Relaxed structures from a DFT study of these cases:
- N on O's site with added H near the interface of amorphous Al2O3 on amorphous InGaZn4O7
- N on O's site near the interface of amorphous Al2O3 on amorphous InGaZn4O7

They can include metastable forms and reference structures, such as a clean host or a free molecule. Learned potentials proposed many of the starting structures, and made any amorphous part.

A periodic cell (Al52Ga11HIn11NO154Zn44, charge +3, net moment 1 μB), relaxed in r2SCAN:
274
Lattice="11 0 0 0 11 0 0 0 25.5228" pbc="T T T"
Zn 0.571 1.348 0.085
O 5.586 3.985 0.083
Al 10.66 4.619 0.337
Zn 2.317 6.941 0.325
O 8.557 7.655 0.331
Zn 10.561 7.915 0.429
Zn 5.095 8.62 0.389
Ga 6.665 0.494 0.541
In 7.388 5.742 0.46
O 7.029 9.719 0.651
O 3.225 8.821 0.768
Zn 8.648 2.408 1.348
O 3.036 5.587 1.44
O 6.026 7.149 1.423
O 4.008 1.935 1.621
O 10.431 1.618 1.748
O 7.782 4.123 1.981
O 6.877 1.465 2.139
In 5.707 3.24 2.103
O 0.908 7.598 2.108
O 10.767 4.568 2.154
In 7.734 8.438 2.201
Zn 4.516 6.426 2.424
Zn 1.386 5.704 2.57
Zn 2.462 8.885 2.599
Zn 10.744 10.898 2.562
Ga 3.095 0.957 2.91
O 9.601 9.38 2.902
O 1.699 10.684 2.908
Zn 0.356 2.782 3.099
O 4.941 4.736 3.349
O 8.271 6.853 3.494
In 8.96 4.828 3.635
Zn 10.66 7.83 3.585
O 3.882 7.874 3.591
O 4.411 10.865 3.602
O 2.172 2.396 3.726
O 7.057 9.716 3.729
Zn 6.31 0.605 3.8
O 2.068 5.462 4.426
Zn 5.298 8.98 4.406
Ga 8.783 10.224 4.549
O 10.402 0.305 4.618
O 5.145 2.232 4.699
O 10.291 3.418 4.676
In 3.452 3.769 4.676
O 1.119 8.508 4.842
Zn 5.854 5.681 4.861
Zn 1.181 10.48 4.907
O 10.193 6.393 5.029
Zn 2.737 7.288 5.069
O 7.508 4.636 5.163
O 7.811 0.666 5.395
Ga 8.197 7.208 5.408
Zn 4.316 0.578 5.508
O 6.33 7.411 5.517
In 0.485 4.868 5.721
Zn 9.613 1.746 5.763
O 9.085 8.855 5.763
O 2.513 0.219 6.132
O 4.696 4.618 6.126
O 5.141 9.912 6.135
In 6.41 3.163 6.195
In 10.917 8.008 6.518
O 1.844 3.532 6.634
O 3.41 7.742 6.813
H 8.664 3.916 6.914
Zn 6.754 10.82 6.865
Zn 1.577 1.598 7.006
O 8.644 2.965 7.129
Zn 5.437 8.216 7.21
Zn 2.921 9.614 7.34
O 5.808 1.515 7.393
O 0.738 6.206 7.42
N 8.691 6.954 7.416
O 10.75 1.295 7.502
O 0.974 9.257 7.712
O 8.881 5.712 7.909
Zn 4.696 5.153 7.96
O 6.384 4.118 8.293
Zn 2.465 6.909 8.255
O 6.746 9.568 8.362
Ga 1.997 3.819 8.483
Zn 4.26 1.152 8.583
Zn 9.957 2.624 8.635
O 5.538 6.801 8.56
Zn 0.156 10.711 8.598
O 2.564 2.095 8.856
O 3.897 10.28 8.912
Zn 6.791 2.383 8.959
Zn 10.588 5.779 8.975
O 3.108 5.099 9.11
Zn 7.132 5.643 9.106
In 8.38 8.523 9.057
O 0.293 3.948 9.318
O 9.527 10.166 9.597
O 8.536 2.171 9.984
O 2.513 7.648 9.982
O 5.591 1.344 10.087
Zn 5.718 10.227 10.06
O 1.198 10.958 10.232
O 10.476 7.08 10.335
O 7.562 7.061 10.351
Zn 5.416 7.348 10.387
Ga 8.596 0.388 10.713
In 2.871 9.621 10.697
In 2.119 1.684 10.988
Ga 1.139 7.269 11.117
Zn 3.451 5.118 11.224
O 4.804 8.905 11.3
O 7.236 10.377 11.275
Ga 8.279 3.416 11.426
O 6.517 3.845 11.352
Zn 0.352 4.374 11.4
Zn 10.798 10.004 11.396
Ga 5.269 2.423 11.511
O 3.611 3.194 11.493
O 9.459 4.788 11.596
Zn 8.94 7.021 11.743
O 3.427 0.318 11.88
O 4.938 6.157 11.915
O 9.857 0.559 11.996
O 1.658 5.709 12.028
O 1.197 8.843 12.04
O 0.713 2.671 12.163
O 9.395 8.746 12.586
Zn 6.4 5.299 12.807
O 8.364 2.449 12.996
Zn 4.731 7.852 13.015
Zn 7.704 9.636 13.004
O 5.551 1.596 13.21
Ga 10.19 1.968 13.17
Al 4.046 0.484 13.493
O 8.019 6.248 13.506
Zn 9.656 5.267 13.699
Zn 10.986 8.607 13.677
O 2.972 7.495 13.83
Al 1.947 6.041 13.997
O 0.133 6.654 14.098
O 6.386 8.342 14.069
Ga 7.002 2.342 14.24
Zn 1.575 2.647 14.158
Zn 4.276 3.228 14.18
O 2.698 4.4 14.199
O 10.425 3.676 14.328
O 6.179 4.064 14.335
O 0.215 1.176 14.391
O 3.162 1.615 14.404
O 4.215 9.918 14.353
O 7.193 10.692 14.59
O 1.222 9.577 14.848
Al 7.601 7.304 14.936
Al 2.836 8.85 14.949
Al 5.797 9.762 15.257
Al 0.353 10.956 15.573
O 7.77 1.874 15.832
O 9.131 7.773 15.777
O 1.678 5.986 15.87
O 9.684 10.385 15.949
Al 8.109 0.164 16.013
O 4.287 5.7 15.977
Al 0.043 6.74 15.964
Al 10.696 3.75 16.071
Al 2.851 4.503 16.118
Al 5.857 4.782 16.077
O 1.435 3.248 16.22
O 4.62 3.248 16.181
O 6.792 6.379 16.163
O 10.036 5.384 16.503
O 5.323 0.145 16.554
O 3.177 8.354 16.591
O 6.459 8.909 16.674
O 7.351 4.155 17.009
Al 9.719 8.94 16.985
O 0.864 0.53 17.068
Al 4.829 1.774 17.128
O 0.314 8.163 17.066
O 9.813 2.861 17.242
Al 3.55 6.51 17.428
Al 1.595 1.992 17.508
Al 8.552 5.325 17.542
Al 7.926 2.528 17.573
O 7.726 0.02 17.758
Al 6.442 7.449 17.767
Al 1.901 8.627 17.834
O 3.262 1.525 17.925
O 3.001 4.762 17.884
Al 6.079 10.241 17.982
O 6.149 2.315 18.241
O 5.07 6.498 18.403
O 7.812 6.603 18.522
O 2.445 7.196 18.639
O 9.464 9.428 18.674
O 2.201 10.028 18.829
O 1.079 2.942 18.903
O 5.937 8.795 19.036
O 8.776 1.904 19.127
Al 10.193 3.062 19.104
O 9.189 4.578 19.096
Al 3.309 0.335 19.241
O 5.069 0.107 19.328
Al 8.931 0.14 19.262
Al 2.481 4.185 19.436
Al 5.723 3.108 19.741
O 3.913 3.131 20.063
O 6.467 4.697 20.073
O 1.139 5.287 20.073
Al 8.195 5.628 20.144
Al 5.207 5.941 20.08
O 0.719 8.402 20.147
Al 9.993 8.521 20.08
O 10.671 0.233 20.278
Al 2.022 6.962 20.335
Al 1.188 10.132 20.423
O 9.299 7.023 20.471
O 3.577 5.614 20.628
Al 5.016 8.67 20.551
O 7.745 10.794 20.581
O 2.445 0.429 20.797
Al 6.09 0.35 20.856
O 10.534 3.01 20.953
O 3.291 8.371 20.973
O 5.839 2.061 21.159
O 5.862 7.193 21.172
Al 0.589 4.333 21.412
Al 10.738 1.408 21.683
O 9.528 9.187 21.686
O 5.303 9.984 21.675
Al 4.153 2.638 21.819
O 2.213 3.733 22.043
O 8.411 5.53 22.016
O 1.828 6.654 22.137
Al 9.032 7.284 22.206
Al 8.386 10.46 22.262
O 0.965 10.055 22.38
Al 3.294 5.369 22.481
Al 2.347 0.314 22.594
O 9.243 1.092 22.559
Al 2.957 8.1 22.74
O 3.936 1.164 22.815
O 4.688 4.091 22.754
O 6.839 0.312 23.024
O 1.049 1.611 22.98
O 10.837 4.782 22.971
Al 5.962 7.267 23.043
O 4.203 6.87 23.149
O 7.654 7.915 23.064
Al 9.006 4.537 23.295
O 10.429 7.484 23.312
O 7.576 3.359 23.352
Al 10.614 9.309 23.384
Al 5.087 10.566 23.398
O 3.275 9.849 23.505
Al 7.901 1.643 23.557
Al 0.83 6.367 23.655
Al 1.635 3.302 23.77
Al 6.048 4.2 23.851
O 8.961 9.919 23.956
O 2.296 5.123 24.075
O 6.496 5.869 24.076
O 5.787 8.873 24.131
O 1.928 7.882 24.228
Al 7.716 8.851 24.62
O 3.03 2.779 24.739
Al 2.136 9.577 25.015
O 5.083 0.412 25.1
O 0.414 3.209 25.132
O 9.065 4.742 25.08
O 0.305 9.563 25.117
O 8.001 1.498 25.293
O 0.368 6.161 25.441
O 2.207 0.334 25.509
Al 3.645 1.37 25.485
Zn 3.583 4.43 25.508

A periodic cell (Al52Ga11HIn11NO154Zn44, charge +2), relaxed in r2SCAN:
274
Lattice="11 0 0 0 11 0 0 0 25.5228" pbc="T T T"
O 2.168 0.308 0.017
Al 3.605 1.344 0.042
Zn 3.541 4.394 0.036
Zn 0.537 1.315 0.18
O 5.495 3.909 0.172
O 8.542 7.752 0.164
Al 10.674 4.571 0.346
Zn 2.225 6.951 0.4
Zn 10.497 7.889 0.402
Zn 5.077 8.623 0.382
Ga 6.63 0.5 0.5
O 6.992 9.731 0.599
In 7.544 5.809 0.651
O 3.2 8.823 0.806
Zn 8.611 2.311 1.407
O 5.997 7.189 1.447
O 2.975 5.573 1.469
O 3.947 1.874 1.702
O 10.413 1.538 1.822
O 6.841 1.382 2.115
O 7.721 3.966 2.063
O 10.834 4.461 2.141
O 0.88 7.577 2.094
In 7.748 8.44 2.118
In 5.653 3.193 2.258
Zn 4.461 6.474 2.382
O 8.684 6.585 2.536
Zn 1.342 5.674 2.627
Zn 2.369 8.859 2.642
Zn 10.739 10.876 2.765
Ga 3.061 0.947 3.046
O 9.548 9.348 2.965
Zn 0.347 2.762 3.142
O 1.696 10.661 3.054
O 4.856 4.842 3.393
Zn 10.499 7.662 3.511
In 8.964 4.802 3.591
O 3.807 7.856 3.655
O 6.974 9.555 3.694
Zn 6.366 0.529 3.773
O 2.16 2.412 3.82
O 4.435 10.924 3.758
Zn 5.206 9.007 4.398
O 5.307 2.402 4.466
O 1.865 5.447 4.517
Ga 8.706 10.014 4.609
O 10.184 3.312 4.665
In 3.34 3.885 4.736
O 10.354 0.139 4.779
Zn 5.735 5.824 4.835
O 0.981 8.4 4.816
O 9.941 6.325 5
Zn 2.59 7.252 5.106
Zn 1.148 10.36 5.144
O 7.539 4.985 5.202
O 7.731 0.485 5.314
Zn 4.436 0.74 5.594
O 6.432 7.398 5.626
Zn 9.547 1.627 5.78
In 0.229 4.781 5.91
Ga 8.225 6.832 5.91
O 8.961 8.691 5.864
O 2.592 0.337 6.115
In 6.399 3.307 6.064
O 4.681 4.668 6.148
O 5.107 9.879 6.169
In 10.836 8.016 6.574
O 1.893 3.609 6.675
O 3.425 7.809 6.792
Zn 6.716 10.855 6.859
Zn 1.592 1.686 6.951
O 8.191 2.557 6.967
O 5.549 1.557 7.137
H 8.684 3.436 7.116
Zn 5.43 8.254 7.2
Zn 2.986 9.701 7.298
O 0.834 6.332 7.376
O 0.954 9.547 7.399
O 10.77 1.442 7.529
O 9.824 4.375 7.52
N 8.855 6.907 7.779
Zn 4.826 5.151 8.015
O 6.55 4.249 8.234
Zn 2.53 6.888 8.214
O 6.766 9.667 8.394
Ga 2.099 3.887 8.52
O 5.591 6.881 8.526
Zn 4.274 1.219 8.572
Zn 0.183 10.824 8.569
Zn 6.982 2.445 8.739
Zn 10.194 2.848 8.699
Zn 10.365 5.81 8.716
Zn 7.386 5.92 8.698
O 2.603 2.138 8.89
O 3.941 10.328 8.923
O 3.252 5.151 9.132
In 8.416 8.592 9.072
O 0.552 4.078 9.525
O 9.576 10.233 9.589
O 5.755 1.458 9.925
O 2.491 7.725 9.897
O 8.672 2.269 9.96
Zn 5.744 10.277 10.052
O 1.222 10.983 10.225
O 10.508 6.991 10.255
O 7.558 7.143 10.378
Zn 5.543 7.338 10.402
Ga 8.647 0.484 10.68
In 2.897 9.637 10.68
In 2.147 1.735 10.978
Ga 1.15 7.253 11.028
Zn 3.504 5.132 11.223
O 4.848 8.924 11.265
O 7.269 10.475 11.254
Ga 5.367 2.449 11.416
Ga 8.331 3.486 11.39
O 6.569 3.887 11.366
Zn 0.421 4.441 11.447
Zn 10.818 10.022 11.368
O 3.697 3.207 11.509
O 9.509 4.841 11.66
Zn 8.987 6.987 11.683
O 3.5 0.35 11.81
O 4.968 6.192 11.926
O 9.876 0.559 12.015
O 1.201 8.824 11.989
O 1.739 5.778 12.052
O 0.757 2.694 12.198
O 9.427 8.737 12.535
Zn 6.448 5.324 12.788
O 8.406 2.487 12.962
Zn 4.757 7.887 12.994
Zn 7.743 9.656 12.96
O 5.611 1.605 13.139
Ga 10.22 1.996 13.163
Al 4.107 0.513 13.433
O 8.038 6.272 13.519
Zn 0.026 8.598 13.636
Zn 9.673 5.295 13.718
O 3.018 7.532 13.848
Al 1.998 6.072 13.994
O 6.41 8.374 14.048
Zn 4.303 3.257 14.095
O 0.177 6.673 14.126
Ga 7.038 2.359 14.195
Zn 1.604 2.657 14.155
O 2.724 4.42 14.2
O 3.205 1.636 14.336
O 10.446 3.704 14.341
O 6.194 4.072 14.322
O 4.242 9.956 14.327
O 0.222 1.205 14.41
O 7.228 10.702 14.569
O 1.244 9.6 14.82
Al 7.602 7.325 14.93
Al 2.867 8.892 14.95
Al 5.822 9.787 15.239
Al 0.367 10.961 15.561
O 7.79 1.893 15.805
O 9.116 7.79 15.781
O 1.738 6 15.893
O 9.704 10.397 15.945
Al 8.13 0.182 15.996
O 4.31 5.701 15.991
Al 0.104 6.741 15.978
O 4.603 3.258 16.149
Al 10.727 3.767 16.074
Al 2.901 4.477 16.115
Al 5.882 4.789 16.055
O 6.772 6.403 16.148
O 1.463 3.251 16.215
O 5.341 0.165 16.534
O 10.079 5.405 16.528
O 3.184 8.38 16.593
O 6.441 8.92 16.667
O 7.384 4.179 16.979
Al 9.723 8.946 16.973
O 0.883 0.541 17.06
Al 4.836 1.788 17.104
O 0.328 8.183 17.05
O 9.836 2.876 17.236
Al 3.539 6.509 17.423
Al 1.612 2.007 17.514
Al 7.943 2.547 17.549
Al 8.581 5.342 17.55
O 7.736 0.024 17.735
Al 6.431 7.458 17.764
Al 1.907 8.63 17.84
O 3.276 1.53 17.915
O 3.018 4.749 17.896
Al 6.083 10.253 17.977
O 6.159 2.344 18.204
O 5.058 6.509 18.408
O 7.809 6.611 18.512
O 2.439 7.191 18.636
O 9.466 9.425 18.661
O 2.205 10.041 18.812
O 1.092 2.951 18.902
O 5.932 8.805 19.035
O 8.78 1.911 19.101
Al 10.203 3.07 19.106
O 9.183 4.579 19.097
Al 8.936 0.145 19.249
Al 3.323 0.344 19.24
O 5.086 0.138 19.314
Al 2.502 4.195 19.478
Al 5.739 3.101 19.725
O 6.467 4.696 20.049
O 3.935 3.115 20.08
O 1.129 5.294 20.072
Al 5.197 5.929 20.079
O 0.721 8.407 20.118
Al 9.991 8.505 20.063
Al 8.181 5.622 20.154
O 10.664 0.251 20.254
Al 2.017 6.96 20.342
Al 1.172 10.141 20.415
O 9.309 7.002 20.463
O 3.568 5.58 20.624
Al 5.023 8.646 20.561
O 7.741 10.796 20.553
O 2.439 0.419 20.778
Al 6.094 0.348 20.869
O 10.538 3.023 20.937
O 3.293 8.341 20.978
O 5.888 2.072 21.148
O 5.853 7.165 21.175
Al 0.568 4.357 21.428
O 9.522 9.189 21.648
Al 10.732 1.423 21.671
O 5.283 9.983 21.656
Al 4.227 2.636 21.84
O 2.192 3.75 22.042
O 8.373 5.542 22.027
O 1.826 6.638 22.145
Al 9.02 7.292 22.196
Al 8.392 10.477 22.229
O 0.948 10.057 22.349
O 9.219 1.125 22.518
Al 3.283 5.335 22.509
Al 2.342 0.31 22.576
O 3.948 1.144 22.765
O 4.705 4.085 22.806
Al 2.963 8.071 22.759
O 1.056 1.604 22.94
O 6.823 0.319 22.994
O 10.787 4.798 22.972
O 7.622 7.946 22.999
Al 5.968 7.222 23.079
O 4.207 6.83 23.151
Al 8.949 4.57 23.345
O 10.43 7.488 23.283
O 7.538 3.376 23.401
Al 10.608 9.309 23.369
Al 5.056 10.565 23.387
Al 7.886 1.657 23.549
O 3.246 9.844 23.5
Al 0.816 6.351 23.666
Al 1.633 3.255 23.774
O 8.956 9.948 23.899
Al 6.025 4.218 23.995
O 2.272 5.085 24.09
O 5.748 8.868 24.104
O 6.527 5.881 24.204
O 1.94 7.852 24.246
Al 7.686 8.893 24.555
O 3.013 2.73 24.755
Al 2.118 9.559 25.029
O 5.035 0.413 25.085
O 0.388 3.151 25.113
O 9.063 4.721 25.132
O 0.291 9.533 25.088
O 8.004 1.472 25.279
O 0.334 6.138 25.434

A periodic cell (Al52Ga11HIn11NO154Zn44), relaxed in r2SCAN:
274
Lattice="11 0 0 0 11 0 0 0 25.5228" pbc="T T T"
Al 3.601 1.35 0.03
Zn 3.528 4.402 0.05
O 8.531 7.743 0.147
Zn 0.539 1.338 0.177
O 5.487 3.916 0.169
Al 10.662 4.578 0.348
Zn 2.182 6.974 0.417
Zn 5.065 8.621 0.374
Ga 6.629 0.5 0.494
Zn 10.481 7.9 0.451
O 6.981 9.728 0.565
In 7.535 5.805 0.663
O 3.189 8.841 0.79
Zn 8.597 2.318 1.403
O 5.978 7.189 1.435
O 2.946 5.588 1.457
O 3.938 1.87 1.685
O 10.412 1.566 1.797
O 6.85 1.388 2.086
O 7.722 3.988 2.055
O 10.824 4.462 2.137
O 0.864 7.579 2.087
In 7.734 8.447 2.102
In 5.652 3.203 2.275
Zn 4.427 6.5 2.386
O 8.675 6.596 2.533
Zn 1.324 5.674 2.648
Zn 2.358 8.872 2.642
Zn 10.752 10.884 2.707
O 9.555 9.369 2.858
O 1.698 10.677 3
Ga 3.068 0.958 3.054
Zn 0.337 2.761 3.164
O 4.791 4.856 3.363
Zn 10.462 7.684 3.527
In 8.965 4.81 3.609
O 3.786 7.889 3.64
O 6.97 9.63 3.613
Zn 6.336 0.619 3.802
O 2.162 2.419 3.814
O 4.421 10.955 3.791
O 5.434 2.462 4.363
Zn 5.256 8.996 4.376
O 1.84 5.433 4.523
Ga 8.698 10.067 4.512
O 10.356 0.163 4.704
O 10.175 3.303 4.673
In 3.319 3.885 4.767
Zn 5.735 5.765 4.784
O 0.933 8.396 4.799
O 9.94 6.284 5.001
Zn 2.542 7.246 5.078
Zn 1.099 10.336 5.115
O 7.537 4.979 5.203
O 7.767 0.526 5.277
O 6.386 7.386 5.487
Zn 4.39 0.581 5.666
O 8.963 8.68 5.665
Zn 9.555 1.614 5.8
Ga 8.175 6.888 5.879
In 0.198 4.739 5.976
O 2.533 0.223 6.116
In 6.42 3.285 6.065
O 4.693 4.649 6.149
O 5.23 9.829 6.165
In 10.763 7.973 6.561
O 1.901 3.562 6.654
O 3.342 7.778 6.758
Zn 6.773 10.881 6.835
Zn 1.622 1.617 7.004
O 5.517 1.551 7.028
O 8.202 2.554 7.008
Zn 5.311 8.141 7.073
H 8.737 3.398 7.208
O 0.813 6.303 7.38
O 0.867 9.459 7.448
Zn 2.865 9.626 7.368
O 10.773 1.371 7.504
O 9.933 4.286 7.668
N 8.824 6.999 7.716
Zn 4.861 5.182 8.015
Zn 2.484 6.867 8.22
O 6.562 4.253 8.252
Zn 4.374 1.103 8.528
Ga 2.193 3.803 8.494
O 5.62 6.926 8.503
O 6.964 10.078 8.54
Zn 0.131 10.776 8.587
Zn 7.434 5.919 8.678
Zn 10.264 5.912 8.677
O 2.743 2.054 8.77
Zn 7.04 2.451 8.762
Zn 10.288 2.753 8.777
O 3.95 10.25 8.878
In 8.35 8.647 8.956
O 3.254 5.146 9.103
O 0.819 3.587 9.723
O 9.605 10.155 9.702
O 5.769 1.486 9.911
O 2.531 7.73 9.9
O 8.696 2.228 9.986
Zn 5.803 10.331 10.132
O 1.241 0.01 10.19
O 10.586 6.861 10.33
O 7.588 7.193 10.35
Zn 5.572 7.384 10.381
Ga 8.661 0.447 10.726
In 2.921 9.683 10.657
In 2.08 1.825 10.874
Ga 1.209 7.254 11.05
Zn 3.528 5.151 11.2
O 4.859 8.956 11.277
Ga 5.345 2.456 11.397
Ga 8.34 3.444 11.4
O 6.582 3.871 11.38
Zn 0.434 4.443 11.446
Zn 10.867 10.036 11.377
O 7.241 10.613 11.431
O 3.688 3.231 11.479
Zn 9.02 7.04 11.639
O 9.52 4.793 11.664
O 3.468 0.425 11.789
O 4.993 6.209 11.904
O 9.943 0.583 12.024
O 1.239 8.834 11.997
O 1.778 5.77 12.075
O 0.797 2.713 12.305
O 9.44 8.727 12.595
Zn 6.463 5.326 12.768
O 8.408 2.462 12.984
Zn 4.765 7.898 12.975
Zn 7.779 9.657 13.008
O 5.578 1.646 13.151
Ga 10.236 2.011 13.186
Al 4.081 0.531 13.412
O 8.038 6.277 13.512
Zn 0.054 8.597 13.637
Zn 9.683 5.318 13.68
O 3.035 7.537 13.86
Al 2.031 6.068 14.004
Zn 4.311 3.246 14.088
O 6.402 8.372 14.071
Ga 7.035 2.364 14.196
Zn 1.626 2.638 14.165
O 2.747 4.419 14.23
O 0.211 6.667 14.154
O 6.206 4.084 14.329
O 4.242 9.971 14.31
O 3.214 1.615 14.4
O 10.404 3.736 14.366
O 0.178 1.252 14.499
O 7.22 10.704 14.603
O 1.25 9.622 14.824
Al 7.608 7.32 14.921
Al 2.873 8.911 14.94
Al 5.81 9.787 15.239
Al 0.366 10.969 15.589
O 7.771 1.897 15.824
O 9.101 7.795 15.797
O 1.786 6.017 15.93
Al 8.13 0.19 16.012
Al 5.889 4.798 16.048
O 4.329 5.707 15.996
Al 0.143 6.73 15.997
O 9.701 10.402 15.968
Al 10.72 3.769 16.079
Al 2.934 4.459 16.128
O 1.461 3.259 16.228
O 4.606 3.262 16.154
O 6.808 6.4 16.167
O 5.322 0.165 16.547
O 10.101 5.418 16.567
O 3.19 8.41 16.588
O 6.399 8.919 16.68
O 7.379 4.184 16.992
Al 9.725 8.943 16.972
O 0.894 0.518 17.092
Al 4.826 1.79 17.099
O 0.335 8.191 17.052
O 9.831 2.878 17.244
Al 3.518 6.5 17.407
Al 1.601 2.001 17.514
Al 8.566 5.366 17.54
Al 7.937 2.559 17.553
O 7.724 0.011 17.747
Al 6.42 7.462 17.764
Al 1.92 8.649 17.829
O 3.272 1.542 17.926
O 3.035 4.738 17.909
Al 6.066 10.251 17.978
O 6.15 2.341 18.208
O 5.038 6.531 18.411
O 7.79 6.615 18.534
O 2.426 7.198 18.626
O 9.466 9.42 18.664
O 2.222 10.03 18.841
O 1.083 2.945 18.909
O 8.773 1.908 19.103
Al 10.192 3.075 19.1
O 9.165 4.58 19.095
O 5.939 8.812 19.052
Al 8.927 0.141 19.244
Al 3.315 0.354 19.248
O 5.076 0.141 19.324
Al 2.489 4.189 19.471
Al 5.723 3.101 19.722
O 6.447 4.695 20.048
O 3.923 3.109 20.091
O 1.119 5.296 20.064
Al 8.169 5.627 20.148
Al 5.181 5.932 20.07
O 0.718 8.408 20.136
Al 9.991 8.502 20.063
O 10.66 0.25 20.256
Al 2.014 6.961 20.334
Al 1.172 10.142 20.419
O 9.319 6.994 20.462
O 3.557 5.581 20.624
Al 5.016 8.646 20.561
O 7.737 10.798 20.553
O 2.428 0.429 20.789
Al 6.09 0.348 20.869
O 10.524 3.029 20.935
O 3.29 8.336 20.98
O 5.884 2.073 21.148
O 5.841 7.161 21.174
Al 0.554 4.366 21.423
O 9.511 9.188 21.64
Al 10.727 1.429 21.666
O 5.277 9.983 21.655
Al 4.227 2.633 21.842
O 2.175 3.758 22.037
O 8.353 5.548 22.022
O 1.816 6.638 22.14
Al 9.013 7.296 22.188
Al 8.389 10.478 22.225
O 0.935 10.066 22.359
O 9.213 1.128 22.512
Al 3.269 5.335 22.505
Al 2.33 0.317 22.586
O 3.941 1.146 22.767
O 4.695 4.085 22.804
Al 2.958 8.065 22.757
O 1.046 1.616 22.935
O 6.817 0.319 22.984
O 10.767 4.811 22.96
O 7.612 7.951 22.985
O 4.198 6.823 23.15
Al 5.959 7.219 23.073
Al 8.932 4.581 23.342
O 10.422 7.491 23.271
O 7.525 3.38 23.39
Al 10.601 9.306 23.38
Al 5.048 10.558 23.384
Al 7.877 1.661 23.539
O 3.24 9.839 23.487
Al 0.805 6.356 23.665
Al 1.629 3.268 23.77
O 8.949 9.946 23.893
Al 6.013 4.222 23.997
O 2.257 5.089 24.084
O 5.732 8.86 24.089
O 6.525 5.882 24.195
O 1.929 7.853 24.239
Al 7.678 8.888 24.546
O 3.012 2.743 24.748
Al 2.106 9.561 25.017
O 5.03 0.414 25.073
O 0.384 3.169 25.1
O 9.051 4.719 25.125
O 0.28 9.527 25.094
O 8.005 1.472 25.262
O 0.31 6.146 25.425
O 2.157 0.322 25.477
